Relaxed structures from a DFT study of Ti(C6H6)2 adsorbed on Al-terminated Al3Ti(110)

They can include metastable forms and reference structures, such as a clean host or a free molecule. Learned potentials proposed many of the starting structures, and made any amorphous part.

A slab (Al88C12H12Ti25), relaxed in rev-vdW-DF2 with the first 64 atoms held:
137
Lattice="13.8447 0 0 -3.1364 13.4847 0 0 0 27.5" pbc="T T F"
Al 2.4 0.843 6
Al 9.322 0.843 6
Al 0.277 2.528 6
Al 7.2 2.528 6
Al 5.077 4.214 6
Al 11.999 4.214 6
Al 2.954 5.9 6
Al 9.877 5.9 6
Al 0.832 7.585 6
Al 7.754 7.585 6
Al -1.291 9.271 6
Al 5.631 9.271 6
Al 3.509 10.956 6
Al 10.431 10.956 6
Al 1.386 12.642 6
Al 8.309 12.642 6
Al 0 0 7.355
Ti 6.922 0 7.355
Al 4.8 1.686 7.355
Ti 11.722 1.686 7.355
Ti 2.677 3.371 7.355
Al 9.599 3.371 7.355
Al 0.554 5.057 7.355
Ti 7.477 5.057 7.355
Ti -1.568 6.742 7.355
Al 5.354 6.742 7.355
Ti 3.232 8.428 7.355
Al 10.154 8.428 7.355
Al 1.109 10.114 7.355
Ti 8.031 10.114 7.355
Ti -1.014 11.799 7.355
Al 5.909 11.799 7.355
Al 2.4 0.843 8.71
Al 9.322 0.843 8.71
Al 0.277 2.528 8.71
Al 7.2 2.528 8.71
Al 5.077 4.214 8.71
Al 11.999 4.214 8.71
Al 2.954 5.9 8.71
Al 9.877 5.9 8.71
Al 0.832 7.585 8.71
Al 7.754 7.585 8.71
Al -1.291 9.271 8.71
Al 5.631 9.271 8.71
Al 3.509 10.956 8.71
Al 10.431 10.956 8.71
Al 1.386 12.642 8.71
Al 8.309 12.642 8.71
Ti 0 0 10.066
Al 6.922 0 10.066
Ti 4.8 1.686 10.066
Al 11.722 1.686 10.066
Al 2.677 3.371 10.066
Ti 9.599 3.371 10.066
Ti 0.554 5.057 10.066
Al 7.477 5.057 10.066
Al -1.568 6.742 10.066
Ti 5.354 6.742 10.066
Al 3.232 8.428 10.066
Ti 10.154 8.428 10.066
Ti 1.109 10.114 10.066
Al 8.031 10.114 10.066
Al -1.014 11.799 10.066
Ti 5.909 11.799 10.066
Al 2.4 0.842 11.416
Al 9.322 0.842 11.418
Al 0.278 2.53 11.407
Al 7.199 2.528 11.418
Al 5.077 4.213 11.414
Al 12 4.216 11.408
Al 2.955 5.9 11.414
Al 9.876 5.9 11.416
Al 0.832 7.586 11.414
Al 7.753 7.585 11.415
Al -1.291 9.271 11.415
Al 5.631 9.27 11.406
Al 3.508 10.957 11.41
Al 10.431 10.956 11.413
Al 1.386 12.641 11.416
Al 8.308 12.643 11.431
Ti 11.724 1.693 12.762
Ti 2.678 3.372 12.781
Ti 7.477 5.055 12.785
Ti -1.568 6.746 12.781
Ti 3.23 8.428 12.78
Ti 8.03 10.111 12.774
Ti -1.018 11.801 12.787
Ti 3.785 13.483 12.781
Al 13.833 0 12.959
Al 4.8 1.685 12.963
Al 9.601 3.37 12.968
Al 0.559 5.064 12.958
Al 5.352 6.736 12.959
Al 10.152 8.428 12.961
Al 1.104 10.113 12.96
Al 5.915 11.804 12.952
Al 0.282 2.538 14.047
Al 12.006 4.226 14.048
Al 5.619 9.261 14.045
Al 2.397 0.846 14.063
Al 9.329 0.842 14.081
Al 7.201 2.523 14.069
Al 5.077 4.211 14.063
Al 2.955 5.901 14.063
Al 9.877 5.901 14.064
Al 0.831 7.588 14.062
Al 7.752 7.587 14.063
Al -1.295 9.272 14.064
Al 3.502 10.949 14.053
Al 10.424 10.956 14.062
Al 1.386 12.644 14.065
Al 8.305 12.646 14.119
H 13.177 0.528 16.025
H 7.247 10.648 16.03
H 5.324 12.256 16.005
H 11.29 2.165 16.121
C 5.84 12.046 16.944
C 12.659 0.702 16.97
C 11.598 1.649 17.031
C 6.935 11.133 16.955
Ti 7.669 13.125 17.845
C 5.44 12.701 18.135
H 10.705 12.728 18.077
H 4.618 13.417 18.114
C 9.905 13.465 18.131
H 8.476 10.18 18.163
C 7.63 10.867 18.162
C 10.916 1.887 18.251
H 10.088 2.594 18.285
C 6.134 12.437 19.348
C 12.368 0.228 19.361
C 11.306 1.179 19.421
C 7.226 11.517 19.362
H 7.753 11.318 20.292
H 5.832 12.934 20.268
H 9.524 13.171 20.258
H 10.792 1.358 20.363

A slab (Al88C12H12Ti25), relaxed in rev-vdW-DF2 with the first 64 atoms held:
137
Lattice="13.8447 0 0 -3.1364 13.4847 0 0 0 27.5" pbc="T T F"
Al 2.4 0.843 6
Al 9.322 0.843 6
Al 0.277 2.528 6
Al 7.2 2.528 6
Al 5.077 4.214 6
Al 11.999 4.214 6
Al 2.954 5.9 6
Al 9.877 5.9 6
Al 0.832 7.585 6
Al 7.754 7.585 6
Al -1.291 9.271 6
Al 5.631 9.271 6
Al 3.509 10.956 6
Al 10.431 10.956 6
Al 1.386 12.642 6
Al 8.309 12.642 6
Al 0 0 7.355
Ti 6.922 0 7.355
Al 4.8 1.686 7.355
Ti 11.722 1.686 7.355
Ti 2.677 3.371 7.355
Al 9.599 3.371 7.355
Al 0.554 5.057 7.355
Ti 7.477 5.057 7.355
Ti -1.568 6.742 7.355
Al 5.354 6.742 7.355
Ti 3.232 8.428 7.355
Al 10.154 8.428 7.355
Al 1.109 10.114 7.355
Ti 8.031 10.114 7.355
Ti -1.014 11.799 7.355
Al 5.909 11.799 7.355
Al 2.4 0.843 8.71
Al 9.322 0.843 8.71
Al 0.277 2.528 8.71
Al 7.2 2.528 8.71
Al 5.077 4.214 8.71
Al 11.999 4.214 8.71
Al 2.954 5.9 8.71
Al 9.877 5.9 8.71
Al 0.832 7.585 8.71
Al 7.754 7.585 8.71
Al -1.291 9.271 8.71
Al 5.631 9.271 8.71
Al 3.509 10.956 8.71
Al 10.431 10.956 8.71
Al 1.386 12.642 8.71
Al 8.309 12.642 8.71
Ti 0 0 10.066
Al 6.922 0 10.066
Ti 4.8 1.686 10.066
Al 11.722 1.686 10.066
Al 2.677 3.371 10.066
Ti 9.599 3.371 10.066
Ti 0.554 5.057 10.066
Al 7.477 5.057 10.066
Al -1.568 6.742 10.066
Ti 5.354 6.742 10.066
Al 3.232 8.428 10.066
Ti 10.154 8.428 10.066
Ti 1.109 10.114 10.066
Al 8.031 10.114 10.066
Al -1.014 11.799 10.066
Ti 5.909 11.799 10.066
Al 2.399 0.843 11.416
Al 9.322 0.843 11.414
Al 0.278 2.528 11.413
Al 7.198 2.528 11.415
Al 5.076 4.214 11.418
Al 11.998 4.213 11.407
Al 2.954 5.899 11.412
Al 9.876 5.899 11.414
Al 0.832 7.585 11.429
Al 7.754 7.585 11.416
Al -1.292 9.271 11.411
Al 5.632 9.272 11.41
Al 3.51 10.957 11.408
Al 10.431 10.957 11.416
Al 1.385 12.642 11.416
Al 8.309 12.643 11.414
Ti 6.922 0.001 12.782
Ti 11.722 1.685 12.781
Ti 2.675 3.372 12.785
Ti 7.475 5.057 12.784
Ti 12.273 6.741 12.773
Ti 3.236 8.429 12.768
Ti 8.034 10.114 12.782
Ti -1.012 11.796 12.787
Al 0.554 5.065 12.949
Al 4.799 1.686 12.963
Al 9.595 3.368 12.96
Al 5.354 6.743 12.965
Al 10.152 8.426 12.962
Al 1.11 10.103 12.958
Al 5.913 11.804 12.959
Al -3.136 13.482 12.961
Al 11.995 4.206 14.049
Al 3.515 10.962 14.05
Al 2.401 0.843 14.065
Al 9.322 0.843 14.063
Al 0.273 2.525 14.057
Al 7.198 2.528 14.063
Al 5.074 4.214 14.067
Al 2.953 5.901 14.064
Al 9.874 5.897 14.059
Al 0.831 7.583 14.116
Al 7.755 7.585 14.065
Al -1.293 9.266 14.057
Al 5.639 9.277 14.052
Al 10.432 10.955 14.065
Al 1.389 12.641 14.063
Al 8.31 12.643 14.063
H 0.687 4.934 15.956
H 3.402 8.377 16.088
H 1.373 9.841 16.084
H -1.29 6.457 16.165
C 0.423 5.347 16.932
C 2.866 8.552 17.021
C 1.699 9.37 17.014
C -0.705 6.211 17.051
Ti 1.125 7.32 17.898
H 2.095 4.405 17.96
C 1.217 5.042 18.066
H 4.181 7.289 18.21
C 3.304 7.935 18.219
C 0.962 9.571 18.21
H 0.059 10.18 18.199
C -1.047 6.764 18.31
H 11.947 7.441 18.395
C 0.881 5.602 19.331
C 2.57 8.134 19.422
C 1.401 8.954 19.417
C -0.256 6.458 19.453
H 1.487 5.375 20.206
H 2.897 7.662 20.346
H 0.842 9.108 20.338
H -0.511 6.883 20.421

A slab (Al88C12H12Ti25), relaxed in rev-vdW-DF2 with the first 64 atoms held:
137
Lattice="13.8447 0 0 -3.1364 13.4847 0 0 0 27.5" pbc="T T F"
Al 2.4 0.843 6
Al 9.322 0.843 6
Al 0.277 2.528 6
Al 7.2 2.528 6
Al 5.077 4.214 6
Al 11.999 4.214 6
Al 2.954 5.9 6
Al 9.877 5.9 6
Al 0.832 7.585 6
Al 7.754 7.585 6
Al -1.291 9.271 6
Al 5.631 9.271 6
Al 3.509 10.956 6
Al 10.431 10.956 6
Al 1.386 12.642 6
Al 8.309 12.642 6
Al 0 0 7.355
Ti 6.922 0 7.355
Al 4.8 1.686 7.355
Ti 11.722 1.686 7.355
Ti 2.677 3.371 7.355
Al 9.599 3.371 7.355
Al 0.554 5.057 7.355
Ti 7.477 5.057 7.355
Ti -1.568 6.742 7.355
Al 5.354 6.742 7.355
Ti 3.232 8.428 7.355
Al 10.154 8.428 7.355
Al 1.109 10.114 7.355
Ti 8.031 10.114 7.355
Ti -1.014 11.799 7.355
Al 5.909 11.799 7.355
Al 2.4 0.843 8.71
Al 9.322 0.843 8.71
Al 0.277 2.528 8.71
Al 7.2 2.528 8.71
Al 5.077 4.214 8.71
Al 11.999 4.214 8.71
Al 2.954 5.9 8.71
Al 9.877 5.9 8.71
Al 0.832 7.585 8.71
Al 7.754 7.585 8.71
Al -1.291 9.271 8.71
Al 5.631 9.271 8.71
Al 3.509 10.956 8.71
Al 10.431 10.956 8.71
Al 1.386 12.642 8.71
Al 8.309 12.642 8.71
Ti 0 0 10.066
Al 6.922 0 10.066
Ti 4.8 1.686 10.066
Al 11.722 1.686 10.066
Al 2.677 3.371 10.066
Ti 9.599 3.371 10.066
Ti 0.554 5.057 10.066
Al 7.477 5.057 10.066
Al -1.568 6.742 10.066
Ti 5.354 6.742 10.066
Al 3.232 8.428 10.066
Ti 10.154 8.428 10.066
Ti 1.109 10.114 10.066
Al 8.031 10.114 10.066
Al -1.014 11.799 10.066
Ti 5.909 11.799 10.066
Al 2.4 0.842 11.416
Al 9.322 0.843 11.422
Al 0.278 2.53 11.408
Al 7.2 2.527 11.418
Al 5.078 4.214 11.415
Al 12 4.215 11.406
Al 2.956 5.9 11.414
Al 9.876 5.899 11.416
Al 0.832 7.587 11.413
Al 7.754 7.585 11.416
Al -1.292 9.271 11.414
Al 5.631 9.27 11.408
Al 3.508 10.956 11.407
Al 10.431 10.956 11.415
Al 1.386 12.641 11.416
Al 8.308 12.643 11.43
Ti 11.725 1.692 12.761
Ti 2.679 3.373 12.781
Ti 7.478 5.055 12.786
Ti -1.568 6.747 12.78
Ti 3.231 8.428 12.78
Ti 8.03 10.112 12.779
Ti -1.018 11.801 12.786
Ti 3.783 13.482 12.778
Al 5.914 11.804 12.94
Al 13.836 0.001 12.966
Al 4.8 1.685 12.962
Al 9.6 3.364 12.97
Al 0.561 5.065 12.957
Al 5.354 6.738 12.961
Al 10.153 8.429 12.962
Al 1.102 10.113 12.958
Al 0.282 2.539 14.048
Al 12.009 4.229 14.043
Al 3.499 10.947 14.047
Al 2.397 0.846 14.064
Al 9.321 0.833 14.094
Al 7.2 2.52 14.069
Al 5.078 4.211 14.064
Al 2.956 5.901 14.063
Al 9.878 5.9 14.064
Al 0.832 7.588 14.062
Al 7.754 7.587 14.064
Al -1.294 9.272 14.064
Al 5.624 9.267 14.05
Al 10.425 10.958 14.063
Al 1.386 12.644 14.065
Al 8.304 12.648 14.114
H 5.4 12.066 15.803
H 11.029 2.316 15.976
H 12.981 0.77 16.174
H 7.436 10.679 16.252
C 5.795 12.001 16.818
C 11.265 1.874 16.945
C 12.372 0.985 17.054
C 6.957 11.217 17.071
H 4.294 13.344 17.642
Ti 7.367 13.359 17.819
C 5.167 12.729 17.86
H 9.581 2.807 17.963
C 10.445 2.151 18.067
C 12.671 0.373 18.299
C 7.493 11.154 18.382
H 10.373 13.168 18.383
H 8.39 10.568 18.579
C 5.701 12.664 19.176
C 10.748 1.549 19.318
C 11.864 0.669 19.435
C 6.857 11.868 19.436
H 5.228 13.216 19.986
H 10.128 1.756 20.189
H 12.094 0.211 20.395
H 7.262 11.82 20.445

A slab (Al88C12H12Ti25), relaxed in rev-vdW-DF2 with the first 64 atoms held:
137
Lattice="13.8447 0 0 -3.1364 13.4847 0 0 0 27.5" pbc="T T F"
Al 2.4 0.843 6
Al 9.322 0.843 6
Al 0.277 2.528 6
Al 7.2 2.528 6
Al 5.077 4.214 6
Al 11.999 4.214 6
Al 2.954 5.9 6
Al 9.877 5.9 6
Al 0.832 7.585 6
Al 7.754 7.585 6
Al -1.291 9.271 6
Al 5.631 9.271 6
Al 3.509 10.956 6
Al 10.431 10.956 6
Al 1.386 12.642 6
Al 8.309 12.642 6
Al 0 0 7.355
Ti 6.922 0 7.355
Al 4.8 1.686 7.355
Ti 11.722 1.686 7.355
Ti 2.677 3.371 7.355
Al 9.599 3.371 7.355
Al 0.554 5.057 7.355
Ti 7.477 5.057 7.355
Ti -1.568 6.742 7.355
Al 5.354 6.742 7.355
Ti 3.232 8.428 7.355
Al 10.154 8.428 7.355
Al 1.109 10.114 7.355
Ti 8.031 10.114 7.355
Ti -1.014 11.799 7.355
Al 5.909 11.799 7.355
Al 2.4 0.843 8.71
Al 9.322 0.843 8.71
Al 0.277 2.528 8.71
Al 7.2 2.528 8.71
Al 5.077 4.214 8.71
Al 11.999 4.214 8.71
Al 2.954 5.9 8.71
Al 9.877 5.9 8.71
Al 0.832 7.585 8.71
Al 7.754 7.585 8.71
Al -1.291 9.271 8.71
Al 5.631 9.271 8.71
Al 3.509 10.956 8.71
Al 10.431 10.956 8.71
Al 1.386 12.642 8.71
Al 8.309 12.642 8.71
Ti 0 0 10.066
Al 6.922 0 10.066
Ti 4.8 1.686 10.066
Al 11.722 1.686 10.066
Al 2.677 3.371 10.066
Ti 9.599 3.371 10.066
Ti 0.554 5.057 10.066
Al 7.477 5.057 10.066
Al -1.568 6.742 10.066
Ti 5.354 6.742 10.066
Al 3.232 8.428 10.066
Ti 10.154 8.428 10.066
Ti 1.109 10.114 10.066
Al 8.031 10.114 10.066
Al -1.014 11.799 10.066
Ti 5.909 11.799 10.066
Al 2.401 0.843 11.415
Al 9.322 0.843 11.411
Al 0.277 2.528 11.414
Al 7.2 2.529 11.416
Al 5.077 4.214 11.416
Al 11.998 4.213 11.414
Al 2.953 5.899 11.407
Al 9.876 5.9 11.415
Al 0.831 7.584 11.409
Al 7.755 7.585 11.412
Al -1.291 9.271 11.416
Al 5.631 9.271 11.431
Al 3.509 10.957 11.416
Al 10.431 10.957 11.415
Al 1.387 12.642 11.418
Al 8.309 12.643 11.406
Ti 6.924 0.001 12.783
Ti 11.722 1.687 12.78
Ti 2.676 3.37 12.781
Ti 7.474 5.06 12.787
Ti 12.273 6.741 12.781
Ti 3.225 8.425 12.764
Ti 8.034 10.115 12.774
Ti -1.012 11.799 12.785
Al 5.907 11.791 12.949
Al 0.005 0.003 12.96
Al 4.8 1.685 12.963
Al 9.599 3.376 12.961
Al 0.549 5.051 12.958
Al 5.352 6.754 12.958
Al 10.154 8.429 12.961
Al 1.11 10.113 12.967
Al 2.946 5.893 14.048
Al 0.823 7.577 14.049
Al 8.314 12.653 14.047
Al 2.402 0.843 14.063
Al 9.327 0.85 14.054
Al 0.277 2.528 14.063
Al 7.198 2.528 14.065
Al 5.073 4.216 14.063
Al 11.997 4.213 14.062
Al 9.875 5.902 14.064
Al 7.754 7.59 14.059
Al -1.292 9.27 14.064
Al 5.629 9.273 14.122
Al 3.511 10.951 14.076
Al 10.431 10.958 14.061
Al 1.391 12.642 14.069
H 5.573 12.101 15.936
H 4.787 7.208 16.011
H 2.769 8.678 16.141
H 7.546 10.567 16.111
C 5.845 11.679 16.905
C 4.51 7.664 16.963
C 3.348 8.485 17.044
C 6.967 10.806 17.003
Ti 5.136 9.699 17.854
H 6.207 6.83 18.047
C 5.063 11.978 18.049
H 4.19 12.625 17.957
C 5.309 7.442 18.115
C 2.974 9.081 18.274
H 8.164 9.554 18.324
H 2.1 9.731 18.322
C 7.317 10.236 18.253
C 5.407 11.404 19.304
C 4.929 8.031 19.355
C 3.763 8.851 19.434
C 6.539 10.538 19.405
H 5.532 7.861 20.244
H 4.813 11.628 20.187
H 3.484 9.305 20.383
H 6.799 10.101 20.367
